Relaxed structures: Pnma CaTiO3(010) on R-3m B6O(01-12)

1 cell of CaTiO3(010) on 1 of B6O(01-12), with [001] along [01-1-1]; the film is strained by −1.3% and −4.3% in the plane and +2.2% along its normal. The learned potential PET-MAD placed the film on the substrate, for up to three pairs of terminations. DFT then relaxed up to 6 Å on each side of the interface, with the rest of the substrate held and the rest of the film rigid, and the same atoms of each slab alone.

The interface (60 B, 10 Ca, 40 O and 10 Ti atoms), relaxed in r2SCAN+rVV10:
120
Lattice="5.1304 0 0 0 5.3727 0 0 0 50.4" pbc="T T F"
B 0.871 2.69 6.88
B 2.248 1.88 7.141
B 2.247 3.498 7.147
O 0.12 0.002 7.452
B 0.741 1.202 7.806
B 0.742 4.173 7.806
B 3.31 2.689 8.241
B 4.955 2.688 8.273
B 2.32 1.252 8.742
B 2.316 4.124 8.745
O 2.938 0 9.197
B 0.782 1.81 9.507
B 0.781 3.564 9.509
B 2.293 2.687 9.757
B 3.664 0 10.489
B 0.052 0.896 10.719
B 0.05 4.478 10.721
O 2.999 2.687 11.072
B 3.636 1.412 11.512
B 3.636 3.961 11.512
B 0.977 0 11.95
B 2.665 0 11.983
B 0.006 1.412 12.42
B 0.006 3.961 12.42
O 0.632 2.686 12.869
B 3.597 0.89 13.211
B 3.597 4.483 13.211
B 5.115 0 13.46
B 1.341 2.686 14.179
B 2.858 1.796 14.428
B 2.858 3.576 14.428
O 0.693 0 14.77
B 1.319 1.275 15.218
B 1.319 4.098 15.218
B 0.348 2.686 15.689
B 3.791 2.686 15.656
B 2.819 1.275 16.126
B 2.819 4.098 16.126
O 3.445 0 16.575
B 1.28 1.796 16.917
B 1.28 3.576 16.917
B 2.797 2.686 17.166
B 4.154 0 17.885
B 0.541 0.89 18.134
B 0.541 4.483 18.134
O 3.507 2.686 18.476
B 4.132 1.412 18.925
B 4.132 3.961 18.925
B 1.473 0 19.362
B 3.161 0 19.395
B 0.502 1.412 19.832
B 0.502 3.961 19.832
O 1.13 2.684 20.286
B 4.097 0.895 20.622
B 4.088 4.485 20.622
B 0.477 5.371 20.867
B 1.836 2.681 21.596
B 3.345 3.584 21.846
B 3.371 1.797 21.853
O 1.179 5.367 22.178
B 1.832 1.256 22.615
B 1.787 4.097 22.633
B 0.841 2.652 23.094
B 4.293 2.702 23.095
B 3.376 1.248 23.538
B 3.304 4.157 23.523
O 3.836 5.369 24.074
B 1.899 1.774 24.281
B 1.729 3.507 24.322
B 3.323 2.767 24.565
O 1.607 1.083 25.499
O 1.179 3.873 25.592
O 3.691 3.099 25.947
Ti 2.833 4.95 26.153
Ti 0.229 2.149 26.299
O 4.284 0.678 26.66
O 0.621 2.454 28.031
O 2.435 4.93 27.98
Ca 2.903 1.996 28.226
Ca 0.213 4.757 28.279
O 3.83 3.377 29.735
O 4.33 0.712 29.761
Ti 2.818 4.959 30.13
Ti 0.222 2.3 30.166
O 1.785 1.209 30.262
O 1.248 3.897 30.368
O 4.993 2.177 32.028
Ca 2.731 2.528 32.028
O 3.166 4.864 32.028
Ca 0.298 5.214 32.028
O 1.769 1.188 33.668
O 1.256 3.876 33.67
Ti 0.231 2.284 33.974
Ti 2.798 4.971 33.974
O 4.335 0.691 34.28
O 3.82 3.375 34.278
Ca 2.862 2.038 35.921
O 0.6 2.389 35.922
Ca 0.164 4.724 35.922
O 2.427 5.074 35.921
O 4.336 0.691 37.564
O 3.824 3.377 37.563
Ti 0.231 2.282 37.869
Ti 2.796 4.969 37.868
O 1.771 1.189 38.174
O 1.258 3.875 38.176
O 5.019 2.189 39.794
Ca 2.748 2.53 39.787
O 3.141 4.876 39.795
Ca 0.283 5.218 39.788
O 1.816 1.244 41.51
O 1.211 3.932 41.511
Ti 0.226 2.269 41.781
Ti 2.807 4.954 41.779
O 4.382 0.649 41.981
O 3.775 3.334 41.98
Ca 2.758 2.038 43.536
Ca 0.276 4.728 43.535
O 0.481 2.392 43.692
O 2.549 5.079 43.692

The strained slab of Pnma CaTiO3(010) alone (10 Ca, 30 O and 10 Ti atoms), relaxed in r2SCAN+rVV10:
50
Lattice="5.1304 0 0 0 5.3727 0 0 0 32" pbc="T T F"
O 1.808 1.095 7.102
O 1.3 3.781 7.102
Ti 0.377 2.107 7.511
Ti 2.731 4.794 7.511
O 4.299 0.698 7.701
O 3.94 3.384 7.7
Ca 2.958 1.948 9.244
Ca 0.15 4.634 9.244
O 0.682 2.269 9.352
O 2.425 4.955 9.352
O 4.381 0.574 10.968
O 3.857 3.26 10.968
Ti 0.268 2.205 11.302
Ti 2.839 4.891 11.301
O 1.807 1.079 11.613
O 1.3 3.765 11.613
O 5.032 2.084 13.222
Ca 2.77 2.435 13.222
O 3.205 4.771 13.222
Ca 0.337 5.121 13.222
O 1.808 1.095 14.863
O 1.295 3.783 14.864
Ti 0.27 2.191 15.169
Ti 2.837 4.878 15.168
O 4.374 0.598 15.475
O 3.86 3.282 15.472
Ca 2.901 1.945 17.116
O 0.639 2.295 17.116
Ca 0.204 4.631 17.116
O 2.466 4.981 17.116
O 4.376 0.598 18.758
O 3.863 3.284 18.757
Ti 0.27 2.189 19.064
Ti 2.835 4.876 19.062
O 1.811 1.096 19.368
O 1.297 3.782 19.37
O 5.058 2.096 20.988
Ca 2.787 2.437 20.982
O 3.18 4.783 20.989
Ca 0.323 5.125 20.982
O 1.855 1.151 22.704
O 1.25 3.839 22.705
Ti 0.265 2.175 22.976
Ti 2.846 4.861 22.974
O 4.422 0.556 23.175
O 3.814 3.241 23.175
Ca 2.797 1.945 24.73
Ca 0.316 4.635 24.729
O 0.521 2.298 24.887
O 2.588 4.986 24.887

The interface (60 B, 10 Ca, 40 O and 10 Ti atoms), relaxed in r2SCAN+rVV10:
120
Lattice="5.1304 0 0 0 5.3727 0 0 0 50.4" pbc="T T F"
B 0.871 2.69 6.571
B 2.248 1.88 6.833
B 2.247 3.498 6.838
O 0.12 0.002 7.144
B 0.741 1.202 7.497
B 0.742 4.173 7.497
B 3.31 2.689 7.933
B 4.955 2.688 7.964
B 2.32 1.252 8.433
B 2.316 4.124 8.437
O 2.938 0 8.888
B 0.782 1.81 9.199
B 0.781 3.564 9.201
B 2.293 2.687 9.449
B 3.664 0 10.18
B 0.052 0.896 10.411
B 0.05 4.478 10.412
O 2.999 2.687 10.764
B 3.636 1.412 11.204
B 3.636 3.961 11.204
B 0.977 0 11.641
B 2.665 0 11.674
B 0.006 1.412 12.112
B 0.006 3.961 12.112
O 0.632 2.686 12.561
B 3.597 0.89 12.902
B 3.597 4.483 12.902
B 5.115 0 13.152
B 1.341 2.686 13.87
B 2.858 1.796 14.12
B 2.858 3.576 14.12
O 0.693 0 14.461
B 1.319 1.275 14.91
B 1.319 4.098 14.91
B 3.791 2.686 15.347
B 0.348 2.686 15.38
B 2.819 1.275 15.818
B 2.819 4.098 15.818
O 3.445 0 16.267
B 1.28 1.796 16.608
B 1.28 3.576 16.608
B 2.797 2.686 16.858
B 4.154 0 17.576
B 0.541 0.89 17.826
B 0.541 4.483 17.826
O 3.507 2.686 18.167
B 4.132 1.412 18.616
B 4.132 3.961 18.616
B 1.473 0 19.054
B 3.161 0 19.086
B 0.502 1.412 19.524
B 0.502 3.961 19.524
O 1.145 2.686 19.944
B 4.098 0.89 20.323
B 4.098 4.483 20.322
B 0.486 0.001 20.559
B 1.846 2.687 21.255
B 3.365 3.561 21.55
B 3.367 1.812 21.554
O 1.209 0.002 21.85
B 1.824 1.269 22.293
B 1.82 4.107 22.293
B 0.853 2.688 22.731
B 4.323 2.688 22.793
B 3.371 4.144 23.237
B 3.38 1.234 23.253
O 3.956 5.371 23.661
B 1.886 1.9 23.881
B 1.871 3.486 23.892
B 3.349 2.697 24.351
O 3.782 2.772 25.74
Ca 3.397 5.168 25.946
O 0.537 0.133 26.17
Ca 0.798 2.481 26.271
O 2.49 1.075 27.702
O 1.937 3.768 27.738
Ti 0.86 0.008 27.927
Ti 3.387 2.671 28.122
O 5.004 1.633 28.331
O 4.483 4.238 28.266
Ca 3.503 0.215 29.949
O 3.053 2.583 29.96
Ca 0.784 2.965 29.996
O 1.237 5.27 30.012
O 4.969 1.585 31.615
O 4.456 4.273 31.616
Ti 3.431 2.681 31.921
Ti 0.867 5.368 31.92
O 2.405 1.088 32.226
O 1.89 3.772 32.224
O 0.497 0.098 33.867
Ca 0.932 2.435 33.868
O 3.8 2.785 33.868
Ca 3.364 5.121 33.868
O 2.406 1.088 35.51
O 1.893 3.774 35.509
Ti 3.431 2.679 35.815
Ti 0.866 5.366 35.814
O 4.971 1.586 36.12
O 4.458 4.272 36.122
Ca 3.498 0.239 37.762
O 3.062 2.574 37.762
Ca 0.8 2.925 37.762
O 1.235 5.261 37.762
O 4.967 1.571 39.373
O 4.462 4.258 39.374
Ti 0.873 0.01 39.67
Ti 3.427 2.695 39.673
O 2.411 1.069 40.007
O 1.887 3.755 40.007
O 0.464 0.079 41.622
O 3.836 2.765 41.623
Ca 0.985 2.444 41.727
Ca 3.314 5.13 41.725
O 2.335 1.188 43.282
O 1.971 3.875 43.283
Ti 3.537 2.599 43.461
Ti 0.764 5.286 43.46
O 4.97 1.585 43.87
O 4.466 4.271 43.872

The strained slab of Pnma CaTiO3(010) alone (10 Ca, 30 O and 10 Ti atoms), relaxed in r2SCAN+rVV10:
50
Lattice="5.1304 0 0 0 5.3727 0 0 0 32" pbc="T T F"
O 0.674 0.11 7.099
O 3.732 2.796 7.1
Ca 0.881 2.441 7.263
Ca 3.525 5.128 7.263
O 2.512 1.049 8.819
O 1.894 3.736 8.819
Ti 3.477 2.671 9.018
Ti 0.928 5.358 9.018
O 5.074 1.657 9.286
O 4.462 4.344 9.286
Ca 3.54 0.257 11.014
O 3.143 2.601 10.998
Ca 0.866 2.943 11.015
O 1.262 5.287 10.998
O 5.023 1.597 12.63
O 4.51 4.285 12.632
Ti 0.921 0.007 12.935
Ti 3.485 2.693 12.936
O 2.458 1.1 13.242
O 1.944 3.784 13.239
O 0.551 0.11 14.883
Ca 0.986 2.447 14.883
O 3.854 2.797 14.883
Ca 3.418 5.133 14.883
O 2.46 1.1 16.526
O 1.947 3.786 16.525
Ti 0.92 0.005 16.829
Ti 3.485 2.691 16.831
O 5.025 1.598 17.136
O 4.512 4.284 17.138
Ca 3.552 0.251 18.778
O 3.116 2.586 18.778
Ca 0.854 2.937 18.777
O 1.289 5.273 18.777
O 5.02 1.583 20.388
O 4.516 4.27 20.389
Ti 0.927 0.022 20.686
Ti 3.481 2.707 20.688
O 2.465 1.081 21.023
O 1.941 3.767 21.022
O 0.518 0.091 22.637
O 3.89 2.777 22.638
Ca 1.039 2.456 22.742
Ca 3.368 5.142 22.74
O 2.389 1.2 24.298
O 2.025 3.887 24.299
Ti 3.591 2.611 24.477
Ti 0.818 5.298 24.476
O 5.024 1.597 24.885
O 4.52 4.283 24.887
